Relaxed structures from a DFT study of an O vacancy near the interface of amorphous HfO2 on amorphous InGa3Zn2O8

They can include metastable forms and reference structures, such as a clean host or a free molecule. Learned potentials proposed many of the starting structures, and made any amorphous part.

A reaction's end (Ga30HHf40In10O159Zn20, charge +1), relaxed in r2SCAN:
260
Lattice="11 0 0 0 11 0 0 0 25.96" pbc="T T T"
O 6.238 8.456 0.003
Ga 0.79 4.81 0.202
O 0.621 1.354 0.378
Ga 1.76 9.357 0.562
O 4.459 5.756 0.731
O 4.194 10.977 0.679
O 10.245 5.822 0.918
O 0.391 8.129 0.88
O 3.388 8.45 0.902
Zn 4.715 1.836 1.117
In 9.74 2.409 1.095
O 7.713 9.972 1.287
O 7.169 5.784 1.578
Zn 7.287 0.839 1.749
O 1.783 5.513 1.659
Zn 7.043 7.933 1.738
In 9.78 9.765 1.825
O 1.04 10.381 1.949
Ga 1.375 1.291 2.147
O 6.213 2.6 2.149
Zn 5.685 4.564 2.054
Ga 4.465 9.748 2.099
O 3.118 2.016 2.246
Ga 0.473 6.769 2.271
O 8.947 7.741 2.32
O 0.566 3.047 2.376
O 9.338 0.832 2.461
O 8.868 3.704 2.527
Ga 8.842 5.592 2.504
In 3.432 6.751 2.466
Zn 2.599 3.844 2.716
O 5.215 8.049 2.835
O 5.742 0.03 2.973
O 1.683 7.843 3.146
O 4.224 4.887 3.364
O 10.532 5.797 3.545
O 3.329 10.122 3.509
Zn 7.537 2.862 3.634
Ga 1.476 9.645 3.742
Zn 4.01 0.958 3.77
Ga 0.134 4.075 3.894
O 10.284 9.598 3.963
O 1.146 0.742 4.077
O 8.087 6.022 4.239
In 10.061 0.768 4.507
In 9.018 7.91 4.481
Ga 6.717 10.625 4.468
O 1.869 4.31 4.557
Ga 5.421 7.849 4.705
O 7.069 8.861 4.687
O 7.999 0.947 4.926
O 3.463 6.896 4.86
O 10.214 2.957 5.026
O 6.577 3.525 5.109
Ga 3.46 5.042 5.169
O 3.639 1.971 5.292
Ga 7.184 5.162 5.552
O 1.593 9.297 5.598
O 5.869 6.412 5.728
O 5.84 0.233 5.967
In 1.872 1.203 6.043
Ga 2.749 8.015 6.127
Zn 5.036 2.874 6.196
O 4.563 8.672 6.341
O 9.711 7.872 6.438
O 10.792 0.298 6.55
Zn 10.99 9.286 6.694
Ga 7.438 1.09 6.762
Ga 10.424 3.386 6.801
O 4.059 4.516 6.845
Ga 4.734 10.356 7.119
O 1.026 2.625 7.322
O 10.531 5.134 7.286
O 7.935 5.165 7.26
Zn 5.652 7.223 7.422
O 3.022 10.983 7.397
O 6.301 2.3 7.581
O 9.071 2.295 7.56
Ga 9.112 6.593 7.621
O 2.038 7.41 7.709
O 8.304 10.736 7.776
Ga 9.914 0.618 8.206
O 7.403 7.624 8.24
Zn 0.928 5.861 8.275
O 5.778 10.379 8.613
In 7.685 3.587 8.677
O 0.391 9.801 8.656
Ga 4.206 4.651 8.786
O 4.551 6.639 8.896
Ga 7.448 9.402 8.861
Ga 2.196 10.313 8.909
Zn 1.77 2.647 9.017
O 3.771 2.849 9.143
Zn 5.471 1.503 9.185
O 10.204 6.887 9.204
Ga 2.853 7.372 9.449
O 6.015 4.607 9.595
O 2.372 5.447 9.594
O 3.465 9.158 9.583
O 1.951 0.763 9.967
O 9.913 0.999 10.037
Ga 10.722 8.676 10.015
O 7.181 2.03 10.093
O 8.952 9.32 10.131
In 6.337 6.63 10.195
O 8.874 4.15 10.441
O 6.437 8.825 10.498
O 1.341 7.823 10.6
Ga 9.568 5.861 10.679
Ga 4.867 9.866 10.688
O 4.844 0.688 10.79
O 1.149 3.13 10.764
Ga 8.315 0.917 11.02
Zn 0.492 0.438 11.138
In 3.318 1.988 11.199
O 8.163 6.849 11.196
Ga 1.861 4.796 11.409
Zn 7.224 3.461 11.546
O 3.563 4.019 11.683
O 10.994 5.319 11.686
Ga 7.97 8.791 11.698
O 5.099 6.683 11.881
O 0.103 9.6 11.86
In 10.278 3.141 12.009
O 7.73 10.666 12.232
O 4.523 9.351 12.405
O 8.354 2.097 12.508
Ga 4.746 5.059 12.529
Ga 1.157 8.04 12.495
O 10.984 1.289 12.815
O 2.134 6.325 12.821
O 2.822 0.926 12.921
O 6.261 4.133 12.984
Zn 5.713 8.053 13.206
O 1.308 3.718 13.33
O 10.612 7.406 13.409
O 7.615 8.237 13.399
Zn 10.391 10.403 13.469
Zn 3.461 10.216 13.637
O 9.729 4.197 13.806
Hf 0.278 5.518 13.864
Hf 7.454 0.805 14.094
Hf 1.568 1.928 14.084
O 2.119 8.615 14.078
O 4.323 5.24 14.382
Zn 8.952 7.453 14.539
O 5.763 2.027 14.712
Hf 3.208 6.928 14.714
O 8.96 10.673 14.756
Hf 5.773 4.023 15.038
O 4.956 7.938 14.999
O 0.578 10.81 15.041
O 6.157 10.608 15.276
O 8.497 2.132 15.35
O 1.698 5.662 15.363
O 3.059 2.417 15.479
O 3.33 10.556 15.542
O 7.363 5.066 15.601
O 10.109 5.951 15.615
O 0.413 2.205 15.749
Hf 9.169 4.081 15.8
Hf 9.98 0.844 16.121
Hf 4.637 0.967 16.093
O 8.001 7.891 16.179
Hf 1.583 9.466 16.162
Hf 6.212 8.855 16.43
O 2.726 7.663 16.616
O 0.027 8.102 16.713
O 5.436 3.997 17.049
O 0.004 4.122 17.046
Hf 1.871 2.989 17.115
Hf 0.716 6.199 17.064
O 10.247 10.392 17.503
O 5.988 1.215 17.594
O 5.53 7.183 17.581
O 8.487 4.271 17.719
Hf 9.193 8.514 17.749
Hf 6.904 5.604 17.8
O 9.532 1.832 17.915
O 3.549 1.885 17.876
O 4.998 9.712 17.931
O 7.571 9.736 17.919
O 2.214 10.054 17.917
O 2.216 4.812 18.028
Hf 3.728 8.08 18.43
O 1.117 1.755 18.505
O 8.288 6.844 18.691
Hf 5.296 2.832 18.762
Hf 10.131 3.606 18.875
O 10.805 5.772 18.915
O 1.704 7.518 19.024
Hf 6.458 10.958 19.208
Hf 10.131 0.448 19.279
Hf 2.728 0.492 19.293
O 6.258 4.678 19.476
O 10.161 8.444 19.567
O 3.876 6.411 19.66
O 6.935 2.091 19.768
Hf 1.787 5.611 19.909
O 4.669 0.93 19.98
O 3.315 9.415 20.104
O 0.833 10.811 20.22
O 8.427 10.924 20.182
O 0.735 3.866 20.332
O 8.958 4.459 20.293
Hf 9.482 6.504 20.43
O 4.309 3.449 20.473
Hf 0.997 8.78 20.516
O 6.188 9.77 20.916
O 2.438 1.615 21.113
Hf 7.46 3.418 21.136
Hf 4.697 5.371 21.228
O 0.413 6.789 21.283
O 8.093 7.71 21.338
Hf 0.593 2.213 21.437
O 2.661 5.59 21.753
Hf 8.137 9.667 21.806
Hf 4.406 9.088 21.858
Hf 4.24 2.018 22.01
O 6.592 4.998 22.006
O 5.286 7.231 22.024
O 10.291 9.466 21.96
O 2.287 8.457 22.155
O 9.081 2.695 22.417
O 9.12 5.717 22.474
O 6.337 2.213 22.56
O 4.29 10.991 22.55
H 9.015 1.768 22.73
O 4.236 3.954 22.955
Hf 7.232 6.733 22.959
O 0.573 3.455 23.083
Hf 1.618 6.789 23.069
O 0.399 0.94 23.201
O 7.173 8.791 23.468
O 8.684 10.866 23.462
Hf 9.806 4.321 23.698
Hf 10.695 10.143 23.761
O 3.163 1.696 24.027
O 0.35 8.19 24.003
O 4.229 8.92 24.017
O 3.066 6.368 24.416
O 0.253 5.762 24.468
O 5.767 5.98 24.478
Hf 1.27 2.16 24.636
Hf 6.828 2.221 24.556
O 7.998 3.904 24.621
Hf 3.87 10.835 24.579
O 5.994 0.308 24.74
Hf 4.049 4.539 24.82
O 8.391 6.723 24.751
O 1.84 10.293 24.942
Hf 7.496 9.988 25.14
Hf 10.154 7.342 25.383
Hf 4.622 7.47 25.372
O 9.573 9.425 25.448
O 5.301 3.044 25.544
O 10.591 3.478 25.472
O 2.265 3.821 25.478
Zn 7.268 5.387 25.686
O 8.13 1.369 25.894

A reaction's end (Ga30HHf40In10O159Zn20, charge +1), relaxed in r2SCAN:
260
Lattice="11 0 0 0 11 0 0 0 25.96" pbc="T T T"
O 6.253 8.392 0.001
Ga 0.818 4.787 0.181
O 0.641 1.325 0.426
Ga 1.784 9.334 0.568
O 4.479 5.73 0.726
O 4.229 10.96 0.692
O 10.261 5.785 0.911
O 0.443 8.076 0.864
O 3.417 8.43 0.901
Zn 4.736 1.823 1.125
In 9.775 2.4 1.109
O 7.711 9.94 1.29
O 7.195 5.754 1.565
Zn 7.307 0.814 1.749
O 1.802 5.488 1.655
Zn 7.062 7.901 1.741
In 9.789 9.75 1.824
Zn 5.7 4.546 2.047
O 1.055 10.344 1.963
Ga 4.49 9.731 2.107
Ga 1.399 1.266 2.178
O 6.226 2.589 2.163
O 3.14 1.997 2.26
Ga 0.496 6.742 2.265
O 8.972 7.72 2.314
O 0.588 3.028 2.395
O 9.35 0.811 2.47
O 8.894 3.687 2.543
Ga 8.863 5.573 2.498
In 3.449 6.734 2.457
Zn 2.611 3.83 2.71
O 5.235 8.03 2.836
O 5.762 0.018 2.984
O 1.703 7.815 3.153
O 4.238 4.879 3.365
O 10.548 5.786 3.546
O 3.35 10.103 3.515
Zn 7.551 2.848 3.637
Ga 1.495 9.617 3.742
Zn 4.034 0.941 3.778
Ga 0.147 4.064 3.899
O 10.292 9.582 3.968
O 1.16 0.726 4.085
O 8.098 6.012 4.232
In 10.072 0.755 4.506
In 9.031 7.896 4.475
Ga 6.738 10.617 4.477
O 1.883 4.298 4.563
Ga 5.431 7.844 4.705
O 7.082 8.852 4.696
O 8.012 0.945 4.932
O 3.481 6.893 4.868
O 10.23 2.948 5.035
O 6.595 3.518 5.115
Ga 3.47 5.039 5.164
O 3.653 1.96 5.297
Ga 7.194 5.16 5.548
O 1.602 9.291 5.599
O 5.883 6.412 5.731
O 5.853 0.235 5.97
In 1.877 1.215 6.042
Ga 2.759 8.012 6.128
Zn 5.046 2.877 6.19
O 4.57 8.676 6.344
O 9.716 7.874 6.438
O 10.798 0.302 6.548
Zn 10.994 9.291 6.684
Ga 7.45 1.101 6.764
Ga 10.428 3.387 6.806
O 4.068 4.518 6.844
Ga 4.733 10.365 7.113
O 1.028 2.626 7.332
O 10.527 5.135 7.297
O 7.934 5.175 7.264
Zn 5.654 7.229 7.418
O 3.021 10.992 7.401
O 6.307 2.308 7.582
O 9.076 2.299 7.57
Ga 9.11 6.602 7.621
O 2.031 7.427 7.71
O 8.31 10.747 7.785
Ga 9.929 0.616 8.213
O 7.4 7.636 8.245
Zn 0.923 5.879 8.27
O 5.775 10.394 8.609
In 7.687 3.598 8.677
O 0.379 9.835 8.658
Ga 4.211 4.664 8.78
O 4.545 6.65 8.892
Ga 7.44 9.417 8.857
Ga 2.191 10.333 8.915
Zn 1.768 2.664 9.025
O 3.77 2.866 9.144
Zn 5.479 1.502 9.176
O 10.196 6.91 9.202
Ga 2.847 7.389 9.445
O 6.015 4.622 9.596
O 2.362 5.468 9.593
O 3.46 9.173 9.585
O 1.959 0.781 9.982
O 9.917 1.02 10.048
Ga 10.712 8.704 10.013
O 7.178 2.05 10.095
O 8.941 9.345 10.136
In 6.337 6.647 10.185
O 8.865 4.169 10.448
O 6.424 8.838 10.493
O 1.331 7.856 10.592
Ga 9.559 5.883 10.674
Ga 4.858 9.88 10.692
O 4.851 0.701 10.788
O 1.137 3.153 10.769
Ga 8.309 0.929 11.01
Zn 0.5 0.482 11.159
In 3.34 2.015 11.189
O 8.156 6.869 11.2
Ga 1.852 4.828 11.401
Zn 7.217 3.477 11.553
O 3.549 4.05 11.672
O 10.99 5.348 11.677
Ga 7.951 8.813 11.692
O 0.098 9.64 11.849
O 5.107 6.703 11.876
In 10.277 3.153 11.996
O 7.686 10.693 12.218
O 4.503 9.374 12.411
O 8.364 2.108 12.502
Ga 4.743 5.081 12.515
Ga 1.152 8.084 12.486
O 2.116 6.371 12.812
O 2.866 0.991 12.941
O 0.023 1.33 12.857
O 6.211 4.096 12.99
Zn 5.697 8.073 13.208
O 1.319 3.782 13.338
O 10.597 7.455 13.395
O 7.596 8.272 13.393
Zn 10.381 10.421 13.462
Zn 3.461 10.256 13.651
O 9.716 4.231 13.771
Hf 0.255 5.566 13.846
Hf 7.428 0.834 14.073
Hf 1.626 2.015 14.088
O 2.113 8.657 14.07
O 4.272 5.274 14.353
Zn 8.938 7.514 14.53
O 5.753 2.025 14.736
Hf 3.181 6.966 14.701
O 8.921 10.703 14.731
Hf 5.66 4.014 15.05
O 4.927 7.973 14.994
O 0.494 10.743 15.059
O 8.516 2.171 15.321
O 1.662 5.712 15.348
O 6.135 10.631 15.291
O 3.116 2.514 15.511
O 3.28 10.625 15.549
O 7.257 5.09 15.558
O 10.061 5.994 15.591
Hf 9.066 4.164 15.729
O 0.513 2.127 15.785
Hf 9.964 0.874 16.077
Hf 4.638 0.977 16.145
O 7.95 7.906 16.165
Hf 1.568 9.482 16.171
Hf 6.169 8.889 16.436
O 2.701 7.689 16.616
O 10.998 8.114 16.723
O 10.952 4.117 16.984
O 5.398 3.977 17.053
Hf 0.688 6.22 17.052
Hf 1.868 2.974 17.158
O 10.146 10.383 17.463
O 5.991 1.246 17.646
O 5.475 7.22 17.578
O 8.426 4.295 17.666
Hf 9.137 8.485 17.743
Hf 6.822 5.649 17.791
O 9.528 1.827 17.906
O 3.514 1.869 17.921
O 4.943 9.765 17.905
O 2.145 10.103 17.938
O 2.162 4.809 18.029
O 7.522 9.721 17.951
Hf 3.683 8.111 18.442
O 1.052 1.757 18.573
O 8.239 6.851 18.683
Hf 5.298 2.871 18.818
Hf 10.055 3.678 18.796
O 10.749 5.78 18.875
O 1.659 7.524 19.016
Hf 10.154 0.373 19.184
Hf 6.467 10.987 19.24
Hf 2.698 0.507 19.36
O 6.071 4.805 19.422
O 10.132 8.486 19.552
O 3.822 6.457 19.666
O 6.954 2.163 19.838
Hf 1.757 5.617 19.916
O 4.661 0.956 20.029
O 3.291 9.447 20.11
H 10.049 2.05 20.226
O 8.86 4.506 20.197
O 0.793 10.815 20.246
O 8.455 10.935 20.172
O 0.626 3.881 20.336
Hf 9.45 6.489 20.434
O 4.217 3.445 20.458
Hf 0.966 8.774 20.537
O 6.19 9.776 20.914
O 2.365 1.645 21.194
Hf 4.726 5.349 21.169
Hf 7.609 3.333 21.318
O 0.399 6.781 21.265
O 8.08 7.7 21.327
Hf 0.504 2.287 21.567
O 2.651 5.562 21.734
Hf 8.142 9.651 21.809
Hf 4.404 9.06 21.868
Hf 4.224 2.008 22.013
O 6.624 4.956 21.966
O 5.29 7.198 22.007
O 10.3 9.444 21.962
O 2.299 8.424 22.14
O 9.315 2.825 22.331
O 9.137 5.716 22.467
O 6.358 2.171 22.602
O 4.286 10.969 22.554
O 4.266 3.937 22.934
Hf 7.237 6.696 22.953
O 0.758 3.465 23.135
Hf 1.638 6.753 23.067
O 0.417 0.927 23.256
O 7.133 8.746 23.442
O 8.688 10.742 23.508
Hf 9.835 4.264 23.661
Hf 10.686 10.125 23.773
O 0.369 8.178 23.997
O 4.237 8.888 24.014
O 3.225 1.681 24.066
O 3.088 6.324 24.403
O 0.292 5.745 24.465
O 5.786 5.938 24.467
Hf 6.88 2.171 24.581
O 8.018 3.889 24.565
Hf 3.911 10.807 24.591
Hf 1.329 2.104 24.693
O 6.04 0.257 24.76
Hf 4.081 4.491 24.806
O 8.4 6.733 24.75
O 1.878 10.3 24.967
Hf 7.509 9.901 25.136
Hf 10.182 7.309 25.38
Hf 4.632 7.426 25.366
O 5.349 3.018 25.546
O 10.629 3.435 25.453
O 2.311 3.782 25.521
O 9.606 9.393 25.494
Zn 7.304 5.365 25.67
O 8.174 1.379 25.935

A reaction's end (Ga30HHf40In10O159Zn20, charge +1), relaxed in r2SCAN:
260
Lattice="11 0 0 0 11 0 0 0 25.96" pbc="T T T"
O 6.241 8.443 0.012
Ga 0.829 4.833 0.186
O 0.635 1.341 0.365
Ga 1.786 9.36 0.558
O 4.487 5.738 0.739
O 4.263 10.987 0.664
O 10.257 5.826 0.931
O 0.461 8.097 0.854
O 3.415 8.457 0.922
Zn 4.773 1.88 1
In 9.745 2.431 1.092
O 7.704 9.97 1.316
Zn 7.293 0.858 1.725
O 1.811 5.514 1.661
O 7.164 5.849 1.686
Zn 7.064 7.967 1.769
In 9.792 9.794 1.824
O 1.046 10.382 1.944
Ga 1.406 1.296 2.127
O 6.224 2.614 2.137
Zn 5.707 4.568 2.09
Ga 4.49 9.768 2.098
O 3.156 2.03 2.179
Ga 0.496 6.775 2.268
O 8.998 7.768 2.333
O 0.584 3.038 2.37
O 9.341 0.853 2.463
O 8.888 3.721 2.539
Ga 8.874 5.609 2.527
In 3.449 6.76 2.481
Zn 2.622 3.844 2.696
O 5.22 8.069 2.855
O 5.764 0.051 2.977
O 1.698 7.854 3.158
O 4.234 4.892 3.375
O 10.573 5.797 3.549
O 3.341 10.16 3.49
Zn 7.558 2.862 3.628
Zn 4.047 1.006 3.711
Ga 1.5 9.662 3.738
Ga 0.153 4.069 3.882
O 10.304 9.628 3.976
O 1.169 0.759 4.068
O 8.154 6.039 4.283
In 10.081 0.787 4.501
In 9.048 7.939 4.489
Ga 6.737 10.641 4.464
O 1.887 4.275 4.556
Ga 5.444 7.869 4.712
O 7.092 8.876 4.689
O 8.015 0.963 4.93
O 3.462 6.886 4.873
O 10.226 2.963 5.024
O 6.597 3.544 5.098
Ga 3.462 5.034 5.169
O 3.675 1.976 5.266
Ga 7.204 5.177 5.553
O 1.616 9.316 5.599
O 5.882 6.422 5.721
O 5.862 0.233 5.973
In 1.902 1.233 6.021
Ga 2.751 8.014 6.124
Zn 5.061 2.885 6.176
O 4.568 8.678 6.341
O 9.728 7.892 6.453
O 10.809 0.318 6.553
Zn 0.005 9.31 6.682
Ga 7.45 1.096 6.761
Ga 10.439 3.391 6.796
O 4.072 4.514 6.846
Ga 4.739 10.366 7.111
O 1.051 2.647 7.311
O 10.53 5.139 7.29
O 7.931 5.179 7.274
O 3.034 0.011 7.398
Zn 5.651 7.222 7.417
O 6.31 2.309 7.575
O 9.086 2.305 7.566
Ga 9.117 6.603 7.617
O 2.036 7.416 7.71
O 8.31 10.746 7.783
Ga 9.924 0.623 8.205
O 7.402 7.632 8.238
Zn 0.932 5.865 8.268
O 5.775 10.385 8.615
In 7.691 3.592 8.672
O 0.39 9.813 8.66
Ga 4.209 4.65 8.78
O 4.549 6.638 8.892
Ga 7.445 9.408 8.854
Ga 2.197 10.326 8.897
Zn 1.768 2.649 9.017
O 3.77 2.852 9.15
Zn 5.468 1.51 9.176
O 10.201 6.893 9.208
Ga 2.851 7.376 9.446
O 6.015 4.604 9.603
O 2.368 5.45 9.597
O 3.459 9.163 9.573
O 1.952 0.765 9.973
O 9.91 1.002 10.041
Ga 10.719 8.678 10.008
O 7.177 2.035 10.085
O 8.947 9.326 10.134
In 6.335 6.629 10.186
O 8.868 4.152 10.446
O 6.424 8.818 10.49
O 1.338 7.824 10.601
Ga 9.561 5.865 10.676
Ga 4.862 9.871 10.673
O 4.849 0.693 10.79
O 1.131 3.134 10.759
Ga 8.304 0.913 11.007
Zn 0.487 0.439 11.135
In 3.321 1.986 11.198
O 8.156 6.851 11.199
Ga 1.849 4.796 11.405
Zn 7.212 3.459 11.539
O 3.547 4.015 11.691
O 10.982 5.322 11.692
Ga 7.952 8.794 11.688
O 5.09 6.666 11.872
O 0.1 9.599 11.86
In 10.263 3.136 11.999
O 7.682 10.67 12.21
O 4.499 9.35 12.389
O 8.347 2.088 12.5
Ga 4.747 5.044 12.526
Ga 1.149 8.038 12.493
O 10.985 1.289 12.82
O 2.119 6.325 12.828
O 2.83 0.943 12.937
O 6.253 4.112 12.992
Zn 5.687 8.046 13.177
O 1.301 3.728 13.324
O 10.602 7.406 13.419
O 7.587 8.247 13.39
Zn 10.389 10.398 13.463
Zn 3.455 10.219 13.633
O 9.717 4.181 13.814
Hf 0.254 5.51 13.866
Hf 7.419 0.797 14.068
Hf 1.56 1.946 14.078
O 2.114 8.609 14.08
O 4.31 5.224 14.382
Zn 8.938 7.46 14.511
O 5.728 2.014 14.706
Hf 3.182 6.899 14.706
O 8.931 10.674 14.713
Hf 5.755 4.009 15.049
O 4.939 7.918 14.977
O 0.546 10.784 15.055
O 8.461 2.128 15.335
O 6.139 10.598 15.288
O 1.673 5.644 15.362
O 3.033 2.43 15.503
O 3.318 10.561 15.542
O 7.339 5.058 15.607
O 10.089 5.932 15.627
O 0.4 2.196 15.74
Hf 9.142 4.074 15.809
Hf 9.944 0.844 16.082
Hf 4.612 0.979 16.099
O 7.984 7.883 16.144
Hf 1.579 9.439 16.145
Hf 6.195 8.81 16.382
O 2.713 7.635 16.61
O 0.02 8.084 16.723
Hf 1.842 2.953 17.136
O 5.429 3.943 17.062
O 10.969 4.093 17.074
Hf 0.693 6.169 17.072
O 10.141 10.37 17.458
O 5.981 1.198 17.6
O 5.504 7.177 17.573
O 8.436 4.245 17.729
Hf 9.172 8.464 17.743
Hf 6.861 5.584 17.825
O 9.55 1.832 17.887
O 3.524 1.872 17.899
O 4.961 9.699 17.919
O 7.532 9.653 17.946
O 2.188 10.018 17.911
O 2.186 4.789 18.015
Hf 3.682 8.029 18.44
O 1.073 1.613 18.481
O 8.263 6.818 18.692
Hf 5.321 2.804 18.812
Hf 10.056 3.613 18.899
O 10.763 5.765 18.925
O 1.669 7.494 19.028
Hf 6.293 10.809 19.112
Hf 10.306 0.442 19.18
Hf 2.74 0.44 19.311
O 6.194 4.687 19.485
O 3.833 6.374 19.646
O 10.119 8.482 19.568
O 6.998 2.067 19.83
Hf 1.754 5.579 19.915
O 4.663 0.902 19.955
O 3.341 9.383 20.089
O 8.46 0.052 20.18
H 8.072 0.983 20.239
O 0.875 10.758 20.249
O 0.722 3.818 20.286
O 8.925 4.469 20.333
O 4.27 3.424 20.468
Hf 9.449 6.49 20.468
Hf 0.965 8.734 20.545
O 6.205 9.774 20.915
O 2.407 1.608 21.073
Hf 4.678 5.342 21.231
Hf 7.477 3.394 21.281
O 0.38 6.771 21.289
O 8.057 7.703 21.335
Hf 0.584 2.201 21.472
O 2.623 5.574 21.745
Hf 8.112 9.636 21.85
Hf 4.385 9.063 21.883
O 6.564 4.984 22.049
O 5.266 7.213 22.007
O 10.263 9.459 21.952
Hf 4.191 2.029 22.052
O 2.292 8.425 22.147
O 6.194 2.175 22.512
O 9.086 5.751 22.522
O 4.249 10.979 22.529
O 8.685 2.807 22.803
O 4.196 3.99 22.935
Hf 7.215 6.728 22.993
O 0.456 3.438 23.069
Hf 1.617 6.758 23.101
O 0.44 0.912 23.202
O 7.141 8.781 23.457
O 8.677 10.778 23.5
Hf 9.687 4.306 23.773
Hf 10.679 10.145 23.764
O 3.158 1.711 24.014
O 0.34 8.197 23.982
O 4.248 8.925 24.024
Hf 7.082 2.21 24.398
O 3.084 6.364 24.415
O 0.273 5.774 24.488
O 5.772 5.991 24.484
Hf 1.255 2.178 24.642
Hf 3.913 10.857 24.573
O 6.059 0.327 24.696
Hf 4.124 4.495 24.832
O 8.381 6.763 24.787
O 8.021 3.965 24.947
O 1.897 10.291 24.949
Hf 7.497 9.984 25.167
O 5.419 3.008 25.406
Hf 10.17 7.347 25.395
Hf 4.609 7.469 25.386
O 10.643 3.481 25.488
O 2.301 3.823 25.462
O 9.605 9.434 25.501
Zn 7.226 5.485 25.789
O 8.199 1.305 25.875
